Relaxed structures from a DFT study of Sb on Nb's site at the coherent twin boundary on (112) in Nb (Im-3m)

They can include metastable forms and reference structures, such as a clean host or a free molecule. Learned potentials proposed many of the starting structures, and made any amorphous part.

A guest at one site (Nb155Sb), relaxed in r2SCAN with the slip held:
156
Lattice="0 -9.3442 0 8.5832 4.6721 0 0 0 35.1298" pbc="T T T"
Nb 0.502 -7.008 0.643
Nb 0.512 -2.336 0.648
Nb 3.369 -2.336 0.647
Nb 6.22 2.336 0.649
Nb 3.355 -7.008 0.65
Nb 6.223 -2.336 0.654
Nb 2.409 -4.673 1.988
Nb 5.269 -4.682 1.998
Nb 8.136 -4.679 1.988
Nb 2.409 0.001 1.988
Nb 5.269 0.01 1.998
Nb 8.136 0.007 1.988
Nb 1.457 -2.336 3.339
Nb 4.331 -2.336 3.337
Nb 7.161 -2.336 3.305
Nb 4.306 2.336 3.344
Nb 7.161 2.336 3.346
Nb 1.441 -7.008 3.351
Nb 0.48 -4.662 4.682
Nb 3.348 -4.684 4.704
Nb 6.207 -4.682 4.708
Nb 0.48 -0.01 4.682
Nb 3.348 0.012 4.704
Nb 6.207 0.01 4.708
Nb 2.416 -2.336 5.985
Nb 5.242 -2.336 6.037
Nb 8.063 -2.336 5.986
Nb 8.098 2.336 6.029
Nb 2.37 -7.008 6.069
Nb 5.214 2.336 6.067
Nb 1.45 -4.629 7.331
Nb 1.45 -0.043 7.331
Nb 4.296 -4.669 7.391
Nb 7.15 -4.682 7.37
Nb 4.296 -0.004 7.391
Nb 7.15 0.009 7.37
Sb 0.54 -7.008 8.694
Nb 0.615 -2.336 8.745
Nb 3.38 -2.336 8.749
Nb 3.483 -7.008 8.793
Nb 6.226 -2.336 8.756
Nb 6.381 2.336 8.771
Nb 2.057 -4.713 10.111
Nb 4.894 -4.669 10.133
Nb 7.736 -4.644 10.128
Nb 2.057 0.041 10.111
Nb 4.894 -0.003 10.133
Nb 7.736 -0.028 10.128
Nb 0.019 -7.008 11.53
Nb 0.019 -2.336 11.495
Nb 2.878 -2.336 11.526
Nb 5.719 -2.336 11.523
Nb 5.763 2.336 11.501
Nb 2.936 -7.008 11.569
Nb 0.955 -4.691 12.832
Nb 3.819 -4.666 12.842
Nb 6.692 -4.665 12.829
Nb 0.955 0.019 12.832
Nb 3.819 -0.006 12.842
Nb 6.692 -0.007 12.829
Nb 1.933 -7.008 14.193
Nb 1.914 -2.336 14.179
Nb 4.778 -2.336 14.19
Nb 7.642 -2.336 14.23
Nb 4.812 2.336 14.188
Nb 7.66 2.336 14.173
Nb 0.027 -4.675 15.533
Nb 2.885 -4.675 15.537
Nb 5.749 -4.673 15.535
Nb 0.027 0.003 15.533
Nb 2.885 0.003 15.537
Nb 5.749 0 15.535
Nb 0.99 -7.008 16.89
Nb 3.848 -7.008 16.892
Nb 0.971 -2.336 16.882
Nb 3.831 -2.336 16.885
Nb 6.697 -2.336 16.885
Nb 6.696 2.336 16.881
Nb 1.927 -4.671 18.233
Nb 4.785 -4.672 18.238
Nb 7.646 -4.674 18.232
Nb 1.927 -0.001 18.233
Nb 4.785 0 18.238
Nb 7.646 0.002 18.232
Nb 0.012 -7.008 19.578
Nb 2.869 -7.008 19.577
Nb 0.003 -2.336 19.573
Nb 2.87 -2.336 19.571
Nb 5.736 -2.336 19.572
Nb 5.729 2.336 19.582
Nb 0.964 -4.67 20.928
Nb 3.826 -4.67 20.93
Nb 6.687 -4.671 20.928
Nb 0.964 -0.002 20.928
Nb 3.826 -0.002 20.93
Nb 6.687 -0.001 20.928
Nb 1.923 -7.008 22.283
Nb 1.922 -2.336 22.279
Nb 4.786 -2.336 22.28
Nb 7.647 -2.336 22.281
Nb 4.782 2.336 22.284
Nb 7.642 2.336 22.281
Nb 0.038 -4.672 23.621
Nb 2.898 -4.67 23.622
Nb 5.76 -4.671 23.623
Nb 0.038 -0.001 23.621
Nb 2.898 -0.002 23.622
Nb 5.76 -0.001 23.623
Nb 0.985 -7.008 24.942
Nb 3.845 -7.008 24.943
Nb 0.983 -2.336 24.942
Nb 3.845 -2.336 24.943
Nb 6.706 -2.336 24.945
Nb 6.706 2.336 24.945
Nb 1.828 -4.672 26.325
Nb 4.69 -4.671 26.325
Nb 7.551 -4.672 26.324
Nb 1.828 0 26.325
Nb 4.69 -0.001 26.325
Nb 7.551 0 26.324
Nb 0.406 -7.008 27.684
Nb 3.269 -7.008 27.684
Nb 0.407 -2.336 27.686
Nb 3.266 -2.336 27.687
Nb 6.127 -2.336 27.686
Nb 6.129 2.336 27.687
Nb 2.426 -4.672 29.064
Nb 5.287 -4.671 29.065
Nb 8.148 -4.672 29.064
Nb 2.426 0 29.064
Nb 5.287 -0.001 29.065
Nb 8.148 0 29.064
Nb 1.482 -7.008 30.384
Nb 1.482 -2.336 30.388
Nb 4.343 -2.336 30.388
Nb 7.203 -2.336 30.389
Nb 4.345 2.336 30.385
Nb 7.205 2.336 30.387
Nb 0.506 -4.672 31.728
Nb 3.368 -4.672 31.729
Nb 6.229 -4.673 31.73
Nb 0.506 0 31.728
Nb 3.368 0 31.729
Nb 6.229 0.001 31.73
Nb 2.407 -7.008 33.077
Nb 2.413 -2.336 33.081
Nb 5.272 -2.336 33.082
Nb 8.129 -2.336 33.081
Nb 5.27 2.336 33.079
Nb 8.132 2.336 33.082
Nb 1.456 -4.671 34.429
Nb 4.315 -4.677 34.432
Nb 7.177 -4.677 34.434
Nb 1.456 -0.001 34.429
Nb 4.315 0.004 34.432
Nb 7.177 0.005 34.434

A guest at one site (Nb155Sb), relaxed in r2SCAN with the slip held:
156
Lattice="0 -9.3442 0 8.5832 4.6721 0 0 0 35.1298" pbc="T T T"
Nb 0.487 -7.001 0.639
Nb 3.345 -7.01 0.635
Nb 0.487 -2.343 0.639
Nb 3.345 -2.334 0.635
Nb 6.201 -2.324 0.652
Nb 6.201 2.324 0.652
Nb 8.11 -4.672 1.948
Nb 2.405 -4.672 1.973
Nb 5.27 -4.672 1.973
Nb 2.415 0 1.999
Nb 5.274 0 1.994
Nb 8.115 0 2
Nb 1.449 -6.996 3.327
Nb 1.449 -2.348 3.327
Nb 4.318 -2.336 3.349
Nb 4.318 2.336 3.349
Nb 7.178 -2.332 3.367
Nb 7.178 2.332 3.367
Nb 0.469 0 4.576
Nb 0.501 -4.672 4.706
Nb 3.407 -4.672 4.652
Nb 6.242 -4.672 4.707
Nb 3.347 0 4.724
Nb 6.205 0 4.719
Nb 2.435 -6.928 5.996
Nb 2.435 -2.416 5.996
Nb 5.289 -2.357 6.065
Nb 8.147 -2.355 6.061
Nb 5.289 2.357 6.065
Nb 8.147 2.355 6.061
Sb 1.497 0 7.258
Nb 1.46 -4.672 7.373
Nb 4.296 -4.672 7.39
Nb 7.174 -4.672 7.445
Nb 4.4 0 7.37
Nb 7.233 0 7.385
Nb 0.603 -7.005 8.793
Nb 3.468 -6.999 8.759
Nb 0.603 -2.339 8.793
Nb 3.468 -2.345 8.759
Nb 6.32 -2.346 8.783
Nb 6.32 2.346 8.783
Nb 1.995 -4.672 10.122
Nb 1.922 0 10.149
Nb 4.866 0 10.106
Nb 7.727 0 10.14
Nb 4.824 -4.672 10.172
Nb 7.597 -4.672 10.271
Nb 2.813 -7.048 11.496
Nb 2.813 -2.296 11.496
Nb 5.677 -2.327 11.527
Nb 8.557 -2.335 11.508
Nb 5.677 2.327 11.527
Nb 8.557 2.335 11.508
Nb 0.928 -4.672 12.84
Nb 3.77 -4.672 12.845
Nb 3.801 0 12.826
Nb 6.656 0 12.848
Nb 6.627 -4.672 12.878
Nb 0.933 0 12.855
Nb 1.922 -7.013 14.182
Nb 1.922 -2.331 14.182
Nb 4.769 -2.323 14.186
Nb 7.641 -2.325 14.191
Nb 4.769 2.323 14.186
Nb 7.641 2.325 14.191
Nb 0.022 -4.672 15.541
Nb 2.882 -4.672 15.52
Nb 5.745 -4.672 15.523
Nb 0.026 0 15.538
Nb 2.884 0 15.536
Nb 5.742 0 15.542
Nb 0.989 -7.007 16.888
Nb 3.849 -7.008 16.884
Nb 0.989 -2.337 16.888
Nb 3.849 -2.336 16.884
Nb 6.711 -2.337 16.89
Nb 6.711 2.337 16.89
Nb 1.942 -4.672 18.223
Nb 4.806 -4.672 18.225
Nb 7.667 -4.672 18.232
Nb 1.942 0 18.235
Nb 4.802 0 18.232
Nb 7.664 0 18.233
Nb 0.038 -7.007 19.575
Nb 2.898 -7.005 19.57
Nb 0.038 -2.337 19.575
Nb 2.898 -2.339 19.57
Nb 5.759 -2.337 19.571
Nb 5.759 2.337 19.571
Nb 0.996 -4.672 20.926
Nb 3.856 -4.672 20.921
Nb 6.718 -4.672 20.921
Nb 0.998 0 20.928
Nb 3.858 0 20.925
Nb 6.719 0 20.926
Nb 1.954 -7.008 22.277
Nb 1.954 -2.336 22.277
Nb 4.814 -2.337 22.276
Nb 7.675 -2.336 22.277
Nb 4.814 2.337 22.276
Nb 7.675 2.336 22.277
Nb 0.068 -4.672 23.619
Nb 2.928 -4.672 23.616
Nb 5.79 -4.672 23.618
Nb 0.068 0 23.619
Nb 2.928 0 23.617
Nb 5.789 0 23.618
Nb 1.009 -7.008 24.942
Nb 3.871 -7.008 24.941
Nb 1.009 -2.336 24.942
Nb 3.871 -2.337 24.941
Nb 6.732 -2.337 24.942
Nb 6.732 2.337 24.942
Nb 1.846 -4.672 26.319
Nb 4.708 -4.672 26.318
Nb 7.57 -4.672 26.319
Nb 1.846 0 26.32
Nb 4.708 0 26.318
Nb 7.569 0 26.318
Nb 0.394 -7.009 27.68
Nb 3.255 -7.008 27.678
Nb 0.394 -2.335 27.68
Nb 3.255 -2.336 27.678
Nb 6.116 -2.337 27.679
Nb 6.116 2.337 27.679
Nb 2.407 -4.672 29.064
Nb 5.268 -4.672 29.066
Nb 8.128 -4.672 29.067
Nb 2.409 0 29.06
Nb 5.27 0 29.061
Nb 8.131 0 29.062
Nb 1.459 -7.008 30.382
Nb 1.459 -2.336 30.382
Nb 4.321 -2.336 30.383
Nb 7.181 -2.336 30.385
Nb 4.321 2.336 30.383
Nb 7.181 2.336 30.385
Nb 0.48 -4.672 31.728
Nb 3.344 -4.672 31.724
Nb 6.206 -4.672 31.725
Nb 0.48 0 31.726
Nb 3.343 0 31.718
Nb 6.202 0 31.722
Nb 2.386 -7.009 33.069
Nb 2.386 -2.335 33.069
Nb 5.247 -2.334 33.074
Nb 8.109 -2.335 33.08
Nb 5.247 2.334 33.074
Nb 8.109 2.335 33.08
Nb 1.434 -4.672 34.428
Nb 4.296 -4.672 34.426
Nb 7.157 -4.672 34.445
Nb 1.44 0 34.426
Nb 4.29 0 34.433
Nb 7.15 0 34.43

A guest at one site (Nb155Sb), relaxed in r2SCAN with the slip held:
156
Lattice="0 -9.3442 0 8.5832 4.6721 0 0 0 35.1298" pbc="T T T"
Nb 0.488 -7.008 0.606
Nb 0.496 -2.336 0.65
Nb 3.357 -2.336 0.644
Nb 6.223 -2.336 0.637
Nb 6.229 2.336 0.642
Nb 3.364 -7.008 0.658
Nb 2.401 -4.671 1.988
Nb 5.268 -4.673 2.001
Nb 8.141 -4.667 2.005
Nb 2.401 -0.002 1.988
Nb 5.268 0.001 2.001
Nb 8.141 -0.005 2.005
Nb 1.433 -7.008 3.298
Nb 4.343 -2.336 3.3
Nb 7.156 2.336 3.344
Nb 1.446 -2.336 3.354
Nb 7.18 -2.336 3.351
Nb 4.304 2.336 3.364
Nb 0.504 -4.688 4.709
Nb 6.24 -4.666 4.707
Nb 3.379 -4.627 4.669
Nb 0.504 0.015 4.709
Nb 3.379 -0.045 4.669
Nb 6.24 -0.006 4.707
Nb 5.189 -2.336 6.045
Nb 5.309 2.336 6.037
Nb 8.154 2.336 6.04
Sb 2.402 -7.008 6.074
Nb 2.375 -2.336 6.05
Nb 8.057 -2.336 6.073
Nb 4.268 -4.694 7.371
Nb 7.138 -4.669 7.373
Nb 1.412 -4.616 7.405
Nb 1.412 -0.056 7.405
Nb 4.268 0.022 7.371
Nb 7.138 -0.003 7.373
Nb 0.589 -7.008 8.741
Nb 3.528 -7.008 8.823
Nb 0.552 -2.336 8.817
Nb 3.455 -2.336 8.762
Nb 6.321 -2.336 8.764
Nb 6.319 2.336 8.76
Nb 2.019 -4.672 10.139
Nb 4.888 -4.668 10.122
Nb 7.756 -4.66 10.126
Nb 2.019 0 10.139
Nb 4.888 -0.004 10.122
Nb 7.756 -0.012 10.126
Nb 0.001 -7.008 11.512
Nb 2.875 -7.008 11.522
Nb 2.858 -2.336 11.509
Nb 5.726 -2.336 11.508
Nb 5.723 2.336 11.514
Nb 8.58 2.336 11.538
Nb 0.949 -4.675 12.842
Nb 3.817 -4.671 12.835
Nb 6.674 -4.665 12.836
Nb 0.949 0.003 12.842
Nb 3.817 -0.001 12.835
Nb 6.674 -0.007 12.836
Nb 1.939 -7.008 14.175
Nb 1.93 -2.336 14.179
Nb 4.79 -2.336 14.172
Nb 7.65 -2.336 14.173
Nb 4.797 2.336 14.18
Nb 7.649 2.336 14.178
Nb 0.024 -4.675 15.532
Nb 2.886 -4.673 15.532
Nb 5.746 -4.67 15.53
Nb 0.024 0.003 15.532
Nb 2.886 0.001 15.532
Nb 5.746 -0.002 15.53
Nb 0.981 -7.008 16.884
Nb 3.841 -7.008 16.886
Nb 0.981 -2.336 16.883
Nb 3.84 -2.336 16.882
Nb 6.701 -2.336 16.885
Nb 6.703 2.336 16.883
Nb 1.928 -4.672 18.227
Nb 4.79 -4.671 18.227
Nb 7.65 -4.672 18.227
Nb 1.928 0 18.227
Nb 4.79 -0.001 18.227
Nb 7.65 0 18.227
Nb 0.015 -7.008 19.571
Nb 2.876 -7.008 19.571
Nb 0.015 -2.336 19.57
Nb 2.876 -2.336 19.573
Nb 5.738 -2.336 19.571
Nb 5.737 2.336 19.571
Nb 0.972 -4.672 20.924
Nb 3.833 -4.672 20.925
Nb 6.694 -4.672 20.924
Nb 0.972 0 20.924
Nb 3.833 0 20.925
Nb 6.694 0 20.924
Nb 1.93 -7.008 22.276
Nb 1.93 -2.336 22.276
Nb 4.792 -2.336 22.276
Nb 7.653 -2.336 22.276
Nb 4.79 2.336 22.276
Nb 7.652 2.336 22.276
Nb 0.043 -4.672 23.618
Nb 2.904 -4.672 23.618
Nb 5.766 -4.672 23.618
Nb 0.043 0 23.618
Nb 2.904 0 23.618
Nb 5.766 0 23.618
Nb 0.986 -7.008 24.94
Nb 3.848 -7.008 24.941
Nb 0.988 -2.336 24.941
Nb 3.849 -2.336 24.942
Nb 6.709 -2.336 24.94
Nb 6.71 2.336 24.941
Nb 1.833 -4.673 26.32
Nb 4.694 -4.671 26.321
Nb 7.555 -4.672 26.321
Nb 1.833 0.001 26.32
Nb 4.694 -0.001 26.321
Nb 7.555 0 26.321
Nb 0.403 -7.008 27.685
Nb 3.263 -7.008 27.677
Nb 0.404 -2.336 27.681
Nb 3.263 -2.336 27.684
Nb 6.125 -2.336 27.684
Nb 6.125 2.336 27.681
Nb 2.42 -4.672 29.062
Nb 5.282 -4.672 29.064
Nb 8.143 -4.673 29.062
Nb 2.42 0 29.062
Nb 5.282 -0.001 29.064
Nb 8.143 0.001 29.062
Nb 1.474 -7.008 30.384
Nb 1.474 -2.336 30.386
Nb 4.338 -2.336 30.387
Nb 7.201 -2.336 30.385
Nb 4.333 2.336 30.382
Nb 7.194 2.336 30.384
Nb 0.502 -4.671 31.726
Nb 3.362 -4.672 31.725
Nb 6.222 -4.675 31.725
Nb 0.502 -0.001 31.726
Nb 3.362 0 31.725
Nb 6.222 0.003 31.725
Nb 2.409 -7.008 33.082
Nb 2.408 -2.336 33.08
Nb 5.266 -2.336 33.076
Nb 8.124 -2.336 33.09
Nb 5.266 2.336 33.084
Nb 8.125 2.336 33.076
Nb 1.45 -4.669 34.431
Nb 4.306 -4.674 34.43
Nb 7.168 -4.679 34.438
Nb 1.45 -0.003 34.431
Nb 4.306 0.002 34.43
Nb 7.168 0.007 34.438

A guest at one site (Nb155Sb), relaxed in r2SCAN with the slip held:
156
Lattice="0 -9.3442 0 8.5832 4.6721 0 0 0 35.1298" pbc="T T T"
Nb 3.384 -6.957 0.619
Nb 3.384 -2.387 0.619
Nb 0.509 -7.023 0.662
Nb 0.509 -2.322 0.662
Nb 6.242 -2.34 0.661
Nb 6.242 2.34 0.661
Nb 2.411 -4.672 2.004
Nb 5.226 -4.672 2.008
Nb 8.063 -4.672 2.008
Sb 2.412 0 2.004
Nb 5.342 0 1.999
Nb 8.181 0 2.006
Nb 1.428 -6.959 3.392
Nb 1.428 -2.386 3.392
Nb 4.298 -2.315 3.353
Nb 7.154 -2.333 3.359
Nb 4.298 2.315 3.353
Nb 7.154 2.333 3.359
Nb 3.361 -4.672 4.707
Nb 6.233 -4.672 4.721
Nb 0.5 0 4.697
Nb 6.214 0 4.722
Nb 0.465 -4.672 4.758
Nb 3.369 0 4.777
Nb 2.387 -7.005 6.066
Nb 2.387 -2.339 6.066
Nb 5.237 -2.335 6.05
Nb 8.11 -2.337 6.058
Nb 5.237 2.335 6.05
Nb 8.11 2.337 6.058
Nb 1.435 -4.672 7.392
Nb 4.3 -4.672 7.378
Nb 7.151 -4.672 7.389
Nb 1.431 0 7.373
Nb 4.299 0 7.42
Nb 7.151 0 7.397
Nb 0.596 -7.009 8.772
Nb 3.452 -7.004 8.769
Nb 0.596 -2.335 8.772
Nb 3.452 -2.34 8.769
Nb 6.317 -2.342 8.762
Nb 6.317 2.342 8.762
Nb 2.021 -4.672 10.131
Nb 4.887 -4.672 10.126
Nb 7.749 -4.672 10.128
Nb 2.027 0 10.129
Nb 4.892 0 10.127
Nb 7.75 0 10.131
Nb 0.007 -7.01 11.51
Nb 2.868 -7.008 11.511
Nb 0.007 -2.334 11.51
Nb 2.868 -2.336 11.511
Nb 5.729 -2.34 11.51
Nb 5.729 2.34 11.51
Nb 0.95 -4.672 12.832
Nb 3.813 -4.672 12.831
Nb 6.673 -4.672 12.832
Nb 0.954 0 12.831
Nb 3.815 0 12.833
Nb 6.672 0 12.83
Nb 1.927 -7.008 14.174
Nb 1.927 -2.336 14.174
Nb 4.788 -2.337 14.174
Nb 7.648 -2.337 14.174
Nb 4.788 2.337 14.174
Nb 7.648 2.337 14.174
Nb 0.024 -4.672 15.526
Nb 2.884 -4.672 15.526
Nb 5.746 -4.672 15.527
Nb 0.024 0 15.526
Nb 2.885 0 15.526
Nb 5.745 0 15.525
Nb 0.98 -7.008 16.878
Nb 3.841 -7.008 16.878
Nb 0.98 -2.336 16.878
Nb 3.841 -2.336 16.878
Nb 6.702 -2.336 16.878
Nb 6.702 2.336 16.878
Nb 1.928 -4.672 18.222
Nb 4.79 -4.672 18.222
Nb 7.651 -4.672 18.223
Nb 1.928 0 18.223
Nb 4.789 0 18.223
Nb 7.65 0 18.222
Nb 0.015 -7.008 19.567
Nb 2.876 -7.008 19.566
Nb 0.015 -2.336 19.567
Nb 2.876 -2.336 19.566
Nb 5.737 -2.336 19.567
Nb 5.737 2.336 19.567
Nb 0.973 -4.672 20.918
Nb 3.833 -4.672 20.919
Nb 6.694 -4.672 20.919
Nb 0.972 0 20.92
Nb 3.833 0 20.919
Nb 6.695 0 20.918
Nb 1.93 -7.008 22.271
Nb 1.93 -2.336 22.271
Nb 4.791 -2.336 22.272
Nb 7.652 -2.336 22.271
Nb 4.791 2.336 22.272
Nb 7.652 2.336 22.271
Nb 0.044 -4.672 23.613
Nb 2.906 -4.672 23.614
Nb 5.766 -4.672 23.614
Nb 0.044 0 23.616
Nb 2.905 0 23.612
Nb 5.767 0 23.613
Nb 0.988 -7.008 24.935
Nb 3.849 -7.009 24.936
Nb 0.988 -2.336 24.935
Nb 3.849 -2.335 24.936
Nb 6.711 -2.337 24.936
Nb 6.711 2.337 24.936
Nb 1.831 -4.672 26.316
Nb 4.693 -4.672 26.317
Nb 7.557 -4.672 26.319
Nb 1.832 0 26.312
Nb 4.693 0 26.315
Nb 7.553 0 26.313
Nb 0.402 -7.005 27.677
Nb 3.262 -7.01 27.676
Nb 0.402 -2.339 27.677
Nb 3.262 -2.334 27.676
Nb 6.123 -2.333 27.677
Nb 6.123 2.333 27.677
Nb 2.423 -4.672 29.057
Nb 5.283 -4.672 29.055
Nb 8.139 -4.672 29.067
Nb 2.423 0 29.058
Nb 5.283 0 29.065
Nb 8.145 0 29.057
Nb 1.478 -7.006 30.379
Nb 1.478 -2.338 30.379
Nb 4.336 -2.333 30.38
Nb 7.197 -2.33 30.386
Nb 4.336 2.333 30.38
Nb 7.197 2.33 30.386
Nb 0.499 -4.672 31.728
Nb 3.362 -4.672 31.72
Nb 6.225 -4.672 31.718
Nb 0.487 0 31.688
Nb 3.364 0 31.735
Nb 6.23 0 31.721
Nb 2.398 -7.005 33.073
Nb 2.398 -2.339 33.073
Nb 5.263 -2.335 33.088
Nb 8.135 -2.339 33.092
Nb 5.263 2.335 33.088
Nb 8.135 2.339 33.092
Nb 1.445 -4.672 34.445
Nb 4.341 -4.672 34.391
Nb 7.173 -4.672 34.435
Nb 1.434 0 34.373
Nb 7.151 0 34.433
Nb 4.304 0 34.453

A guest at one site (Nb155Sb), relaxed in r2SCAN with the slip held:
156
Lattice="0 -9.3442 0 8.5832 4.6721 0 0 0 35.1298" pbc="T T T"
Sb 0.498 -7.008 0.657
Nb 3.429 -7.008 0.653
Nb 0.498 -2.336 0.657
Nb 3.312 -2.336 0.661
Nb 6.15 -2.336 0.661
Nb 6.267 2.336 0.653
Nb 2.397 -4.688 1.997
Nb 5.249 -4.677 2.002
Nb 8.108 -4.724 2.04
Nb 2.397 0.016 1.997
Nb 5.249 0.005 2.002
Nb 8.108 0.052 2.04
Nb 7.186 -2.336 3.338
Nb 1.469 -7.008 3.421
Nb 1.46 -2.336 3.356
Nb 4.334 -2.336 3.369
Nb 4.313 2.336 3.365
Nb 7.149 2.336 3.408
Nb 0.504 -4.67 4.725
Nb 3.353 -4.674 4.706
Nb 6.225 -4.672 4.711
Nb 0.504 -0.002 4.725
Nb 3.353 0.002 4.706
Nb 6.225 0 4.711
Nb 2.393 -7.008 6.096
Nb 2.387 -2.336 6.06
Nb 5.237 -2.336 6.064
Nb 8.099 -2.336 6.054
Nb 5.242 2.336 6.068
Nb 8.109 2.336 6.071
Nb 1.439 -4.67 7.389
Nb 4.303 -4.666 7.381
Nb 7.163 -4.672 7.388
Nb 1.439 -0.002 7.389
Nb 4.303 -0.006 7.381
Nb 7.163 0 7.388
Nb 0.59 -7.008 8.767
Nb 3.454 -7.008 8.757
Nb 0.595 -2.336 8.768
Nb 3.455 -2.336 8.767
Nb 6.316 -2.336 8.758
Nb 6.315 2.336 8.77
Nb 2.025 -4.672 10.131
Nb 4.888 -4.67 10.128
Nb 7.747 -4.671 10.131
Nb 2.025 0 10.131
Nb 4.888 -0.002 10.128
Nb 7.747 -0.001 10.131
Nb 0.01 -7.008 11.508
Nb 2.871 -7.008 11.508
Nb 0.005 -2.336 11.51
Nb 2.869 -2.336 11.509
Nb 5.729 -2.336 11.509
Nb 5.728 2.336 11.509
Nb 0.951 -4.672 12.831
Nb 3.812 -4.672 12.832
Nb 6.672 -4.671 12.831
Nb 0.951 0 12.831
Nb 3.812 0 12.832
Nb 6.672 -0.001 12.831
Nb 1.927 -7.008 14.173
Nb 1.927 -2.336 14.173
Nb 4.787 -2.336 14.174
Nb 7.649 -2.336 14.174
Nb 4.787 2.336 14.174
Nb 7.648 2.336 14.174
Nb 0.023 -4.672 15.525
Nb 2.884 -4.672 15.526
Nb 5.745 -4.672 15.525
Nb 0.023 0 15.525
Nb 2.884 0 15.526
Nb 5.745 0 15.525
Nb 0.98 -7.008 16.878
Nb 3.842 -7.008 16.879
Nb 0.98 -2.336 16.877
Nb 3.842 -2.336 16.878
Nb 6.703 -2.336 16.878
Nb 6.703 2.336 16.878
Nb 1.928 -4.672 18.222
Nb 4.79 -4.672 18.222
Nb 7.651 -4.672 18.222
Nb 1.928 0 18.222
Nb 4.79 0 18.222
Nb 7.651 0 18.222
Nb 0.015 -7.008 19.566
Nb 2.876 -7.008 19.566
Nb 0.016 -2.336 19.566
Nb 2.877 -2.336 19.566
Nb 5.737 -2.336 19.565
Nb 5.737 2.336 19.566
Nb 0.973 -4.672 20.918
Nb 3.834 -4.672 20.919
Nb 6.695 -4.672 20.918
Nb 0.973 0 20.918
Nb 3.834 0 20.919
Nb 6.695 0 20.918
Nb 1.93 -7.008 22.27
Nb 1.931 -2.336 22.27
Nb 4.792 -2.336 22.27
Nb 7.652 -2.336 22.27
Nb 4.792 2.336 22.27
Nb 7.652 2.336 22.27
Nb 0.045 -4.672 23.612
Nb 2.907 -4.673 23.612
Nb 5.767 -4.672 23.612
Nb 0.045 0 23.612
Nb 2.907 0.001 23.612
Nb 5.767 0 23.612
Nb 0.986 -7.008 24.935
Nb 3.85 -7.008 24.935
Nb 0.991 -2.336 24.934
Nb 3.851 -2.336 24.935
Nb 6.708 -2.336 24.935
Nb 6.71 2.336 24.934
Nb 1.832 -4.674 26.313
Nb 4.691 -4.674 26.316
Nb 7.554 -4.673 26.312
Nb 1.832 0.001 26.313
Nb 4.691 0.002 26.316
Nb 7.554 0 26.312
Nb 0.406 -7.008 27.677
Nb 3.263 -7.008 27.686
Nb 0.401 -2.336 27.675
Nb 3.264 -2.336 27.674
Nb 6.125 -2.336 27.687
Nb 6.124 2.336 27.677
Nb 2.416 -4.672 29.056
Nb 5.276 -4.678 29.063
Nb 8.14 -4.674 29.054
Nb 2.416 0 29.056
Nb 5.276 0.006 29.063
Nb 8.14 0.002 29.054
Nb 7.186 -2.336 30.348
Nb 1.48 -7.008 30.39
Nb 1.47 -2.336 30.373
Nb 4.337 -2.336 30.376
Nb 4.343 2.336 30.379
Nb 7.192 2.336 30.383
Nb 0.492 -4.67 31.719
Nb 3.354 -4.672 31.733
Nb 6.227 -4.67 31.738
Nb 0.492 -0.002 31.719
Nb 3.354 0 31.733
Nb 6.227 -0.002 31.738
Nb 2.43 -2.336 33.036
Nb 8.11 -2.336 33.022
Nb 2.393 -7.008 33.105
Nb 5.266 -2.336 33.078
Nb 5.245 2.336 33.075
Nb 8.119 2.336 33.088
Nb 4.33 -4.667 34.442
Nb 7.182 -4.656 34.447
Nb 1.471 -4.62 34.404
Nb 1.471 -0.052 34.404
Nb 4.33 -0.005 34.442
Nb 7.182 -0.016 34.447
